Relaxed surfaces of Mo2N (P63/mmc)

Miller indices refer to the conventional cell with roughly a = 2.9 Å, c = 10.2 Å. A slab's termination, or an adsorbate's site, needn't be the most stable one. Unless it was free, the lattice is the bulk crystal's, which may come from another functional.

A (0001) slab (16 Mo and 8 N atoms), relaxed in r2SCAN:
24
Lattice="2.8559 0 0 0 4.9466 0 0 0 34.9967" pbc="T T F"
N 1.428 0.531 7.668
Mo 0 1.512 8.594
Mo 1.428 3.935 8.801
Mo 1.428 0.911 10.971
Mo 0 3.416 11.012
N 0 1.744 12.403
N 1.428 4.229 12.399
Mo 1.428 0.932 13.8
Mo 0 3.401 13.798
Mo 0 1.65 16.094
Mo 1.428 4.12 16.099
N 1.428 0.823 17.497
N 0 3.296 17.5
Mo 0 1.647 18.898
Mo 1.428 4.123 18.902
Mo 1.428 0.928 21.199
Mo 0 3.405 21.197
N 0 1.756 22.597
N 1.428 4.217 22.594
Mo 1.428 0.943 23.984
Mo 0 3.384 24.026
Mo 0 1.462 26.196
Mo 1.428 3.986 26.403
N 0 3.004 27.328

A (0001) slab (8 Mo and 4 N atoms), relaxed in r2SCAN:
12
Lattice="2.8559 0 0 -1.428 2.4733 0 0 0 32.6932" pbc="T T F"
Mo 0 1.649 7.34
N 1.428 0.824 8.695
Mo 0 1.649 10.108
Mo 1.428 0.824 12.389
N 0 1.649 13.801
Mo 1.428 0.824 15.195
Mo 0 1.649 17.499
N 1.428 0.824 18.892
Mo 0 1.649 20.304
Mo 1.428 0.824 22.585
N 0 1.649 23.999
Mo 1.428 0.824 25.354

A (10-10) slab (20 Mo and 10 N atoms), relaxed in r2SCAN:
30
Lattice="2.8559 0 0 0 10.2083 0 0 0 25.2976" pbc="T T F"
Mo 1.428 6.23 7.448
Mo 1.428 9.083 7.448
N 1.428 2.552 7.454
Mo 0 1.181 8.08
Mo 0 3.923 8.08
N 0 7.656 8.15
N 0 2.552 9.787
Mo 0 6.257 9.784
Mo 0 9.056 9.784
Mo 1.428 1.149 10.556
Mo 1.428 3.955 10.556
N 1.428 7.656 10.621
N 1.428 2.552 12.216
Mo 1.428 6.247 12.265
Mo 1.428 9.065 12.265
Mo 0 1.143 13.033
Mo 0 3.961 13.033
N 0 7.656 13.081
N 0 2.552 14.677
Mo 0 6.253 14.742
Mo 0 9.06 14.742
Mo 1.428 1.152 15.514
Mo 1.428 3.952 15.514
N 1.428 7.656 15.511
N 1.428 2.552 17.147
Mo 1.428 6.285 17.218
Mo 1.428 9.027 17.218
Mo 0 1.125 17.85
Mo 0 3.979 17.85
N 0 7.656 17.844

A (10-11) slab (20 Mo and 10 N atoms), relaxed in r2SCAN:
30
Lattice="2.8559 0 0 1.428 10.5037 0 0 0 26.1981" pbc="T T F"
N 1.428 2.172 7.501
Mo 2.856 0.706 7.913
Mo 1.428 5.807 8.24
Mo 2.856 3.397 8.386
Mo 1.428 8.734 8.825
N 2.856 7.107 9.14
N 2.856 1.622 9.767
Mo 1.428 0.114 10.247
Mo 2.856 5.328 10.49
Mo 1.428 2.871 10.829
Mo 2.856 8.025 11.175
N 1.428 6.483 11.636
N 1.428 1.132 12.168
Mo 1.428 10.057 12.635
Mo 1.428 4.711 12.922
Mo 2.856 2.298 13.276
Mo 1.428 7.456 13.563
N 2.856 5.878 14.03
N 2.856 0.527 14.562
Mo 2.856 9.488 15.023
Mo 2.856 4.139 15.369
Mo 1.428 1.681 15.708
Mo 2.856 6.896 15.951
N 1.428 5.388 16.431
N 2.856 10.406 17.058
Mo 1.428 8.779 17.373
Mo 1.428 3.612 17.812
Mo 2.856 1.202 17.958
Mo 1.428 6.303 18.285
N 2.856 4.837 18.697

A (20-21) slab (36 Mo and 18 N atoms), relaxed in r2SCAN:
54
Lattice="2.8559 0 0 1.428 20.5659 0 0 0 25.8336" pbc="T T F"
N 1.428 2.312 7.52
Mo 1.428 6.005 7.827
Mo 2.856 0.909 8.102
Mo 2.856 3.64 8.248
Mo 1.428 8.883 8.167
N 2.856 7.366 8.665
N 1.428 12.543 8.661
Mo 2.856 11.098 9.105
Mo 1.428 16.204 9.133
Mo 1.428 19.138 9.361
Mo 2.856 13.814 9.461
N 2.856 2.048 9.826
N 2.856 17.582 9.894
Mo 2.856 5.781 10.149
Mo 1.428 0.608 10.492
Mo 2.856 8.567 10.466
Mo 1.428 3.406 10.722
N 2.856 12.277 10.994
N 1.428 7.08 11.133
Mo 2.856 15.983 11.423
Mo 1.428 10.773 11.569
Mo 2.856 18.733 11.806
Mo 1.428 13.578 11.932
N 1.428 1.853 12.266
N 1.428 17.253 12.434
Mo 1.428 5.494 12.623
Mo 2.856 0.349 12.923
Mo 1.428 8.298 12.911
Mo 2.856 3.153 13.211
N 1.428 11.96 13.4
N 2.856 6.794 13.568
Mo 1.428 15.635 13.902
Mo 2.856 10.48 14.028
Mo 1.428 18.44 14.264
Mo 2.856 13.23 14.411
N 2.856 1.567 14.701
N 2.856 16.935 14.839
Mo 2.856 5.241 15.111
Mo 2.856 8.039 15.342
Mo 1.428 0.08 15.367
Mo 1.428 2.866 15.685
N 2.856 11.631 15.94
N 1.428 6.599 16.008
Mo 2.856 15.399 16.373
Mo 1.428 10.075 16.473
Mo 1.428 13.009 16.7
Mo 2.856 18.115 16.729
N 1.428 1.281 17.169
N 1.428 16.67 17.172
Mo 1.428 5.007 17.586
Mo 1.428 7.739 17.732
Mo 1.428 20.33 17.667
Mo 2.856 2.642 18.006
N 2.856 6.335 18.314

A (10-13) slab (24 Mo and 12 N atoms), relaxed in r2SCAN:
36
Lattice="2.8559 0 0 1.428 12.62 0 0 0 25.2706" pbc="T T F"
Mo 2.856 2.295 7.564
N 1.428 6.828 7.572
Mo 2.856 8.315 7.698
N 2.856 0.157 7.797
Mo 2.856 11.074 7.752
Mo 1.428 4.726 7.919
Mo 1.428 0.692 9.282
N 2.856 5.258 9.44
Mo 1.428 6.875 9.635
Mo 1.428 9.626 9.703
Mo 2.856 3.153 9.841
N 2.856 11.226 9.806
Mo 1.428 11.931 11.33
N 1.428 3.809 11.426
Mo 2.856 5.376 11.597
Mo 2.856 8.226 11.717
Mo 1.428 1.68 11.901
N 1.428 9.829 11.866
N 2.856 2.323 13.405
Mo 2.856 10.473 13.37
Mo 1.428 3.927 13.554
Mo 1.428 6.777 13.674
N 2.856 8.343 13.844
Mo 2.856 0.222 13.94
Mo 1.428 8.999 15.429
N 1.428 0.927 15.465
Mo 2.856 2.527 15.567
Mo 2.856 5.278 15.635
N 1.428 6.894 15.831
Mo 2.856 11.46 15.988
Mo 2.856 7.427 17.352
Mo 1.428 1.079 17.519
N 1.428 11.996 17.474
Mo 1.428 3.838 17.573
N 2.856 5.325 17.699
Mo 1.428 9.858 17.707

A (20-23) slab (36 Mo and 18 N atoms), relaxed in r2SCAN with the first 24 atoms held:
54
Lattice="2.8559 0 0 1.428 21.7231 0 0 0 25.2341" pbc="T T F"
Mo 2.856 18.669 10.674
N 1.428 11.711 10.777
Mo 1.428 2.307 10.868
Mo 2.856 4.753 10.88
N 1.428 17.072 10.971
Mo 2.856 10.114 11.073
Mo 2.856 7.386 11.836
N 1.428 0.427 11.939
Mo 2.856 12.746 12.03
Mo 1.428 15.192 12.042
N 1.428 5.788 12.133
Mo 1.428 20.553 12.236
Mo 1.428 17.825 12.999
N 2.856 10.867 13.101
Mo 2.856 1.462 13.192
Mo 1.428 3.908 13.204
N 2.856 16.227 13.295
Mo 1.428 9.269 13.398
Mo 1.428 6.541 14.161
N 1.428 21.306 14.264
Mo 1.428 11.901 14.354
Mo 2.856 14.348 14.366
N 2.856 4.943 14.457
Mo 2.856 19.708 14.56
Mo 1.428 16.79 7.433
N 1.428 1.995 7.466
Mo 2.856 14.576 7.594
Mo 2.856 0.49 7.7
Mo 1.428 19.599 8.396
Mo 2.856 3.105 8.498
N 2.856 12.636 8.451
N 2.856 17.967 8.572
Mo 1.428 5.526 8.693
Mo 1.428 10.976 8.823
Mo 1.428 8.376 9.543
N 2.856 1.201 9.649
N 2.856 6.704 9.741
Mo 1.428 13.566 9.734
Mo 2.856 16.065 9.678
Mo 2.856 21.354 9.945
Mo 2.856 17.033 15.278
Mo 1.428 0.554 15.54
N 1.428 9.956 15.493
Mo 2.856 3.031 15.575
N 1.428 15.478 15.583
Mo 2.856 8.292 15.682
Mo 2.856 5.655 16.393
Mo 2.856 11.149 16.539
N 2.856 20.357 16.516
N 1.428 4.151 16.614
Mo 1.428 13.564 16.741
Mo 1.428 18.898 16.807
Mo 1.428 16.176 17.523
N 2.856 14.686 17.769
